Relaxed structures: I4/mcm Nb5Si3(110) on Ima2 Ca2Al2O5(010)

2 cells of Nb5Si3(110) on 1 of Ca2Al2O5(010), with [001] along [001]; the film is strained by +3.2% and +1.4% in the plane and −1.1% along its normal. The learned potential PET-MAD placed the film on the substrate, for up to three pairs of terminations. DFT then relaxed up to 6 Å on each side of the interface, with the rest of the substrate held and the rest of the film rigid, and the same atoms of each slab alone.

The strained slab of I4/mcm Nb5Si3(110) alone (40 Nb and 24 Si atoms), relaxed in r2SCAN+rVV10:
64
Lattice="5.2142 0 0 0 14.3772 0 0 0 25.6" pbc="T T F"
Nb 0.503 4.443 6.625
Nb 3.11 6.2 6.625
Nb 3.11 11.631 6.625
Nb 0.503 13.389 6.625
Si 0.503 1.727 7.155
Si 3.11 8.916 7.155
Nb 3.111 0.2 7.613
Nb 3.11 3.255 7.613
Nb 0.504 7.388 7.613
Nb 0.503 10.443 7.613
Si 1.806 5.321 8.635
Si 4.413 5.322 8.635
Si 1.806 12.511 8.635
Si 4.414 12.51 8.635
Nb 0.503 0.274 9.488
Nb 0.502 3.181 9.487
Nb 3.11 7.463 9.488
Nb 3.109 10.369 9.487
Si 3.11 1.727 9.739
Si 0.502 8.916 9.739
Nb 3.11 4.278 10.652
Nb 0.503 6.365 10.652
Nb 0.503 11.466 10.652
Nb 3.11 13.554 10.652
Nb 1.801 1.728 12.057
Nb 4.419 1.727 12.057
Si 0.501 4.073 12.056
Si 3.112 6.57 12.057
Nb 1.812 8.916 12.057
Nb 4.408 8.917 12.057
Si 3.108 11.261 12.056
Si 0.505 13.759 12.057
Nb 3.11 4.289 13.49
Nb 0.504 6.354 13.491
Nb 0.503 11.477 13.49
Nb 3.111 13.543 13.491
Si 3.111 1.727 14.358
Si 0.504 8.916 14.358
Nb 0.505 0.228 14.567
Nb 0.501 3.228 14.564
Nb 3.113 7.417 14.567
Nb 3.108 10.417 14.564
Si 1.806 5.319 15.599
Si 4.412 5.321 15.599
Si 1.805 12.509 15.599
Si 4.414 12.508 15.599
Nb 3.111 0.281 16.486
Nb 3.108 3.172 16.487
Nb 0.504 7.47 16.486
Nb 0.501 10.36 16.487
Si 0.499 1.731 16.708
Si 3.106 8.919 16.708
Nb 0.504 4.264 17.718
Nb 3.111 6.386 17.715
Nb 3.111 11.453 17.718
Nb 0.503 13.575 17.715
Nb 1.812 1.726 18.917
Nb 4.407 1.728 18.92
Nb 1.8 8.917 18.92
Nb 4.419 8.915 18.917
Si 3.108 4.032 18.962
Si 0.502 6.615 18.962
Si 0.501 11.221 18.962
Si 3.109 13.803 18.962

The interface (28 Al, 28 Ca, 40 Nb, 70 O and 24 Si atoms), relaxed in r2SCAN+rVV10:
190
Lattice="5.2142 0 0 0 14.3772 0 0 0 46.08" pbc="T T F"
O 1.18 7.242 6.877
O 1.181 14.325 6.879
O 0.648 10.782 7.224
O 2.862 2.013 7.622
O 2.862 5.177 7.615
Ca 5.211 5.621 7.738
Al 2.284 10.78 7.652
Ca 5.212 1.569 7.75
Al 2.467 0.213 8.043
Al 2.467 6.979 8.041
Ca 5.213 8.822 7.963
Ca 5.213 12.743 7.963
O 2.881 9.244 8.147
O 2.881 12.314 8.15
Al 2.478 3.597 8.276
O 0.705 3.598 8.625
O 3.99 0.144 9.143
O 3.99 7.039 9.145
O 1.393 0.234 9.451
O 1.393 6.954 9.45
O 3.278 3.597 9.869
Al 5.033 3.596 10.203
O 0.16 9.209 10.312
O 0.159 12.358 10.312
Ca 2.641 8.728 10.461
Ca 2.642 12.837 10.46
Al 0.059 7.196 10.637
Al 0.059 14.366 10.638
Ca 2.648 1.59 10.802
Ca 2.646 5.601 10.803
O 0.1 2.046 10.949
O 0.103 5.143 10.953
Al 5.027 10.783 11.009
O 3.263 10.783 11.354
O 3.935 7.336 11.923
O 3.934 14.229 11.923
O 1.328 7.34 12.039
O 1.328 14.226 12.039
O 0.645 10.783 12.593
Al 2.401 10.783 12.925
O 2.733 2.027 13.031
O 2.733 5.162 13.031
Ca 0.016 1.544 13.198
Ca 0.016 5.645 13.198
Al 2.657 0 13.326
Al 2.657 7.189 13.326
Ca 0.016 8.732 13.454
Ca 0.016 12.834 13.454
O 2.733 9.216 13.621
O 2.733 12.35 13.621
Al 2.401 3.594 13.727
O 0.645 3.594 14.059
O 1.347 0.146 14.661
O 3.955 0.146 14.687
O 1.347 7.043 14.661
O 3.955 7.043 14.687
O 3.252 3.594 15.289
Al 5.008 3.594 15.62
O 0.126 9.216 15.726
O 0.126 12.35 15.726
Ca 2.623 8.732 15.893
Ca 2.623 12.834 15.893
Al 0.05 0 16.022
Al 0.05 7.189 16.022
Ca 2.623 1.544 16.15
Ca 2.623 5.645 16.15
O 0.126 2.027 16.317
O 0.126 5.162 16.317
Al 5.008 10.783 16.423
O 3.252 10.783 16.754
O 1.347 7.335 17.382
O 3.955 7.335 17.357
O 1.347 14.231 17.382
O 3.955 14.231 17.357
O 0.645 10.783 17.984
Al 2.401 10.783 18.316
O 2.733 2.027 18.422
O 2.733 5.162 18.422
Ca 0.016 1.544 18.589
Ca 0.016 5.645 18.589
Al 2.657 0 18.717
Al 2.657 7.189 18.717
Ca 0.016 8.732 18.845
Ca 0.016 12.834 18.845
O 2.733 9.216 19.013
O 2.733 12.35 19.013
Al 2.401 3.594 19.118
O 0.645 3.594 19.45
O 1.324 0.14 20.006
O 1.314 7.034 19.993
O 3.94 0.141 20.132
O 3.936 7.059 20.14
O 3.265 3.575 20.662
Al 5.013 3.585 21.014
O 0.122 9.246 21.135
O 0.061 12.308 21.11
Ca 2.699 12.773 21.24
Ca 2.672 8.785 21.269
Al 0.093 7.241 21.436
Al 0.095 14.357 21.433
Ca 2.613 5.594 21.471
Ca 2.618 1.576 21.593
O 0.148 2.032 21.73
O 0.092 5.145 21.751
Al 5.037 10.784 21.927
O 3.299 10.75 22.409
O 1.535 7.308 22.551
O 1.503 14.14 22.582
O 4.086 7.424 22.912
O 4.081 14.247 22.887
O 0.69 10.833 23.484
O 2.748 2.291 23.863
O 2.684 5.153 23.928
Al 2.656 7.004 23.945
Ca 5.077 1.843 24.018
Ca 5.211 5.547 24.032
Al 2.407 10.911 23.955
Al 2.636 14.264 23.983
Ca 5.175 12.806 24.535
Ca 5.024 9.01 24.603
O 2.72 12.497 24.607
Al 2.315 3.66 24.918
O 1.209 0.279 24.973
O 1.234 7.294 24.955
O 2.814 9.643 25.056
O 0.536 3.683 25.309
Si 3.917 7.069 26.445
Si 3.917 0.354 26.465
Si 1.352 0.286 26.617
Si 1.302 7.197 26.606
Nb 2.702 9.473 27.227
Si 0.111 10.974 27.421
Nb 2.699 12.477 27.357
Nb 0.082 2.358 27.482
Si 2.764 3.769 27.501
Nb 0.098 5.126 27.497
Nb 5.211 8.429 28.39
Nb 0.013 13.505 28.436
Nb 2.681 1.246 28.541
Nb 2.669 6.292 28.532
Si 2.646 8.62 29.831
Nb 1.363 10.959 29.823
Nb 3.963 10.96 29.815
Si 0.064 1.389 29.905
Nb 1.364 3.764 29.872
Nb 3.998 3.762 29.885
Si 0.05 6.148 29.898
Si 2.65 13.307 29.873
Nb 2.668 1.204 31.325
Nb 2.666 6.333 31.32
Nb 0.065 8.415 31.292
Nb 0.064 13.489 31.3
Si 2.669 3.765 32.169
Si 0.062 10.953 32.169
Nb 0.065 2.286 32.382
Nb 0.059 5.244 32.382
Nb 2.672 9.475 32.382
Nb 2.666 12.432 32.382
Si 1.365 0.171 33.375
Si 3.973 0.169 33.376
Si 1.365 7.358 33.376
Si 3.972 7.36 33.375
Nb 2.671 2.285 34.369
Nb 2.667 5.243 34.368
Nb 0.064 9.474 34.369
Nb 0.06 12.432 34.368
Si 0.054 3.765 34.578
Si 2.661 10.954 34.578
Nb 0.06 1.207 35.463
Nb 0.059 6.324 35.461
Nb 2.667 8.396 35.463
Nb 2.666 13.512 35.461
Si 2.663 1.422 36.87
Nb 1.365 3.764 36.881
Nb 3.963 3.765 36.882
Si 2.659 6.105 36.872
Si 0.056 8.611 36.87
Nb 1.356 10.953 36.882
Nb 3.972 10.953 36.881
Si 0.052 13.294 36.872
Nb 0.061 1.242 38.226
Nb 0.066 6.289 38.229
Nb 2.668 8.431 38.226
Nb 2.672 13.478 38.229
Nb 2.671 2.405 39.229
Nb 2.668 5.123 39.227
Nb 0.064 9.594 39.229
Nb 0.061 12.312 39.227
Si 0.061 3.764 39.26
Si 2.668 10.953 39.26

The strained slab of I4/mcm Nb5Si3(110) alone (40 Nb and 24 Si atoms), relaxed in r2SCAN+rVV10:
64
Lattice="5.2142 0 0 0 14.3772 0 0 0 25.92" pbc="T T F"
Si 1.385 0.165 6.531
Si 3.993 0.166 6.531
Si 1.386 7.354 6.531
Si 3.992 7.354 6.531
Nb 0.083 2.254 7.533
Nb 0.082 5.266 7.533
Nb 2.689 9.442 7.533
Nb 2.689 12.454 7.533
Si 2.689 3.759 7.613
Si 0.082 10.948 7.613
Nb 2.689 1.223 8.562
Nb 2.689 6.296 8.562
Nb 0.082 8.411 8.562
Nb 0.082 13.485 8.562
Si 0.082 1.397 9.979
Nb 1.375 3.76 9.975
Nb 4.003 3.76 9.975
Si 0.082 6.122 9.979
Si 2.689 8.585 9.979
Nb 1.396 10.948 9.975
Nb 3.982 10.948 9.975
Si 2.689 13.311 9.979
Nb 2.69 1.209 11.415
Nb 2.688 6.31 11.415
Nb 0.083 8.397 11.415
Nb 0.081 13.499 11.415
Si 2.689 3.76 12.278
Si 0.082 10.948 12.278
Nb 0.085 2.281 12.491
Nb 0.079 5.239 12.491
Nb 2.692 9.469 12.491
Nb 2.686 12.427 12.491
Si 1.385 0.166 13.484
Si 3.992 0.164 13.485
Si 1.385 7.353 13.485
Si 3.992 7.355 13.484
Nb 2.691 2.28 14.478
Nb 2.687 5.238 14.477
Nb 0.084 9.469 14.478
Nb 0.08 12.427 14.477
Si 0.074 3.76 14.687
Si 2.681 10.949 14.687
Nb 0.08 1.202 15.572
Nb 0.079 6.319 15.57
Nb 2.687 8.39 15.572
Nb 2.686 13.507 15.57
Si 2.683 1.417 16.979
Nb 1.385 3.759 16.99
Nb 3.983 3.76 16.991
Si 2.679 6.1 16.981
Si 0.076 8.606 16.979
Nb 1.376 10.948 16.991
Nb 3.992 10.947 16.99
Si 0.071 13.289 16.981
Nb 0.081 1.237 18.335
Nb 0.085 6.284 18.338
Nb 2.688 8.425 18.335
Nb 2.692 13.473 18.338
Nb 2.691 2.4 19.338
Nb 2.688 5.118 19.336
Nb 0.084 9.589 19.338
Nb 0.081 12.307 19.336
Si 0.081 3.759 19.368
Si 2.688 10.947 19.368

The interface (28 Al, 28 Ca, 40 Nb, 70 O and 24 Si atoms), relaxed in r2SCAN+rVV10:
190
Lattice="5.2142 0 0 0 14.3772 0 0 0 46.08" pbc="T T F"
O 1.18 7.242 6.781
O 1.181 14.325 6.783
O 0.648 10.782 7.128
O 2.862 2.013 7.526
O 2.862 5.177 7.519
Ca 5.211 5.621 7.643
Al 2.284 10.78 7.556
Ca 5.212 1.569 7.654
Al 2.467 0.213 7.947
Al 2.467 6.979 7.946
Ca 5.213 8.822 7.868
Ca 5.213 12.743 7.867
O 2.881 9.244 8.051
O 2.881 12.314 8.054
Al 2.478 3.597 8.18
O 0.705 3.598 8.529
O 3.99 0.144 9.047
O 3.99 7.039 9.049
O 1.393 0.234 9.355
O 1.393 6.954 9.355
O 3.278 3.597 9.773
Al 5.033 3.596 10.107
O 0.16 9.209 10.217
O 0.159 12.358 10.217
Ca 2.641 8.728 10.366
Ca 2.642 12.837 10.364
Al 0.059 7.196 10.542
Al 0.059 14.366 10.542
Ca 2.648 1.59 10.707
Ca 2.646 5.601 10.708
O 0.1 2.046 10.853
O 0.103 5.143 10.857
Al 5.027 10.783 10.913
O 3.263 10.783 11.258
O 3.935 7.336 11.828
O 3.934 14.229 11.827
O 1.328 7.34 11.943
O 1.328 14.226 11.943
O 0.645 10.783 12.498
Al 2.401 10.783 12.829
O 2.733 2.027 12.935
O 2.733 5.162 12.935
Ca 0.016 1.544 13.102
Ca 0.016 5.645 13.102
Al 2.657 0 13.23
Al 2.657 7.189 13.23
Ca 0.016 8.732 13.359
Ca 0.016 12.834 13.359
O 2.733 9.216 13.526
O 2.733 12.35 13.526
Al 2.401 3.594 13.632
O 0.645 3.594 13.963
O 1.347 0.146 14.565
O 3.955 0.146 14.591
O 1.347 7.043 14.565
O 3.955 7.043 14.591
O 3.252 3.594 15.193
Al 5.008 3.594 15.525
O 0.126 9.216 15.63
O 0.126 12.35 15.63
Ca 2.623 8.732 15.798
Ca 2.623 12.834 15.798
Al 0.05 0 15.926
Al 0.05 7.189 15.926
Ca 2.623 1.544 16.054
Ca 2.623 5.645 16.054
O 0.126 2.027 16.221
O 0.126 5.162 16.221
Al 5.008 10.783 16.327
O 3.252 10.783 16.659
O 1.347 7.335 17.287
O 3.955 7.335 17.261
O 1.347 14.231 17.287
O 3.955 14.231 17.261
O 0.645 10.783 17.889
Al 2.401 10.783 18.22
O 2.733 2.027 18.326
O 2.733 5.162 18.326
Ca 0.016 1.544 18.493
Ca 0.016 5.645 18.493
Al 2.657 0 18.622
Al 2.657 7.189 18.622
Ca 0.016 8.732 18.75
Ca 0.016 12.834 18.75
O 2.733 9.216 18.917
O 2.733 12.35 18.917
Al 2.401 3.594 19.023
O 0.645 3.594 19.354
O 1.342 0.162 19.943
O 1.34 7.032 19.933
O 3.941 0.152 20.001
O 3.941 7.039 20.005
O 3.251 3.598 20.588
Al 5.012 3.6 20.92
O 0.13 9.221 21.008
O 0.139 12.361 21.013
Ca 2.628 8.746 21.158
Ca 2.616 12.835 21.176
Al 0.049 0.042 21.307
Al 0.06 7.147 21.304
Ca 2.625 1.571 21.456
Ca 2.635 5.619 21.482
O 0.116 2.025 21.599
O 0.129 5.171 21.604
Al 5.005 10.79 21.689
O 3.243 10.793 21.976
O 1.363 7.329 22.591
O 1.334 14.265 22.625
O 4.002 7.314 22.711
O 3.989 14.249 22.7
O 0.635 10.79 23.274
Al 2.418 10.802 23.571
O 2.831 1.994 23.785
O 2.884 5.101 23.788
Ca 5.189 1.643 23.918
Ca 5.192 5.539 23.939
Al 2.597 7.349 23.877
Al 2.595 14.293 23.892
Ca 5.208 8.796 24.139
O 2.794 9.191 24.127
O 2.732 12.425 24.113
Ca 0.013 12.799 24.146
Al 2.35 3.562 24.438
O 0.649 3.581 24.534
O 1.343 7.149 25.186
O 1.368 0.095 25.288
Nb 2.737 7.239 26.922
Nb 0.104 0.078 26.991
Nb 2.742 0.079 26.956
Nb 0.142 7.228 26.971
Si 4.022 2.359 27.106
Si 4.089 12.174 27.141
Si 1.397 4.928 27.219
Si 1.388 9.566 27.176
Nb 1.428 2.593 28.331
Nb 4.019 4.743 28.266
Nb 4.006 9.765 28.267
Nb 1.45 11.914 28.316
Si 1.437 0.065 29.231
Si 4.016 7.257 29.262
Nb 4.045 1.503 29.568
Nb 1.408 5.856 29.594
Nb 1.416 8.667 29.575
Nb 4.029 13.021 29.581
Si 0.114 3.673 30.42
Si 2.723 3.671 30.424
Si 0.119 10.849 30.412
Si 2.724 10.848 30.424
Nb 1.421 1.569 31.455
Nb 4.022 5.763 31.465
Nb 4.029 8.759 31.461
Nb 1.419 12.95 31.458
Si 4.03 0.076 31.715
Si 1.418 7.267 31.727
Nb 4.027 2.636 32.542
Nb 1.421 4.701 32.543
Nb 1.42 9.824 32.542
Nb 4.028 11.89 32.543
Nb 0.122 0.074 33.975
Nb 2.719 0.075 33.976
Si 1.418 2.42 33.974
Si 4.029 4.917 33.975
Nb 0.112 7.263 33.976
Nb 2.729 7.262 33.975
Si 4.025 9.608 33.974
Si 1.422 12.105 33.975
Nb 4.03 2.603 35.36
Nb 1.424 4.731 35.359
Nb 1.423 9.792 35.36
Nb 4.031 11.919 35.359
Si 4.028 0.072 36.249
Si 1.421 7.26 36.249
Nb 1.423 1.531 36.523
Nb 4.032 5.807 36.525
Nb 4.03 8.72 36.523
Nb 1.425 12.996 36.525
Si 0.118 3.667 37.375
Si 2.725 3.667 37.376
Si 0.118 10.856 37.376
Si 2.725 10.856 37.375
Nb 4.027 1.607 38.393
Nb 1.42 5.728 38.396
Nb 1.42 8.795 38.393
Nb 4.027 12.916 38.396
Si 1.423 0.074 38.857
Si 4.03 7.263 38.857
Nb 1.418 2.8 39.394
Nb 4.027 4.527 39.395
Nb 4.025 9.989 39.394
Nb 1.42 11.715 39.395

The strained slab of I4/mcm Nb5Si3(110) alone (40 Nb and 24 Si atoms), relaxed in r2SCAN+rVV10:
64
Lattice="5.2142 0 0 0 14.3772 0 0 0 25.6" pbc="T T F"
Si 4.023 2.389 6.64
Si 1.415 5.008 6.64
Si 1.416 9.577 6.64
Si 4.022 12.197 6.64
Nb 0.129 0.104 6.667
Nb 2.703 0.104 6.659
Nb 0.095 7.293 6.659
Nb 2.736 7.293 6.667
Nb 1.417 2.634 7.848
Nb 4.024 4.763 7.848
Nb 4.024 9.823 7.848
Nb 1.417 11.951 7.848
Si 1.42 0.104 8.908
Si 4.027 7.293 8.908
Nb 4.024 1.522 9.114
Nb 1.417 5.875 9.114
Nb 1.417 8.711 9.114
Nb 4.024 13.063 9.114
Si 0.113 3.699 9.976
Si 2.72 3.699 9.976
Si 0.113 10.887 9.976
Si 2.72 10.887 9.976
Nb 1.417 1.623 11.028
Nb 4.024 5.774 11.029
Nb 4.024 8.812 11.028
Nb 1.417 12.963 11.029
Si 4.024 0.104 11.268
Si 1.416 7.293 11.268
Nb 4.023 2.666 12.101
Nb 1.417 4.731 12.102
Nb 1.416 9.854 12.101
Nb 4.024 11.92 12.102
Nb 0.118 0.104 13.534
Nb 2.715 0.105 13.534
Si 1.414 2.45 13.533
Si 4.025 4.947 13.534
Nb 0.108 7.293 13.534
Nb 2.725 7.293 13.534
Si 4.021 9.638 13.533
Si 1.418 12.136 13.534
Nb 4.026 2.634 14.919
Nb 1.42 4.761 14.918
Nb 1.419 9.822 14.919
Nb 4.027 11.949 14.918
Si 4.024 0.102 15.807
Si 1.417 7.29 15.807
Nb 1.419 1.562 16.082
Nb 4.028 5.837 16.084
Nb 4.026 8.75 16.082
Nb 1.421 13.026 16.084
Si 0.114 3.697 16.934
Si 2.721 3.698 16.935
Si 0.114 10.886 16.935
Si 2.721 10.886 16.934
Nb 4.023 1.637 17.952
Nb 1.416 5.758 17.955
Nb 1.416 8.825 17.952
Nb 4.024 12.947 17.955
Si 1.419 0.104 18.416
Si 4.027 7.293 18.416
Nb 1.414 2.83 18.953
Nb 4.023 4.557 18.954
Nb 4.021 10.019 18.953
Nb 1.416 11.745 18.954
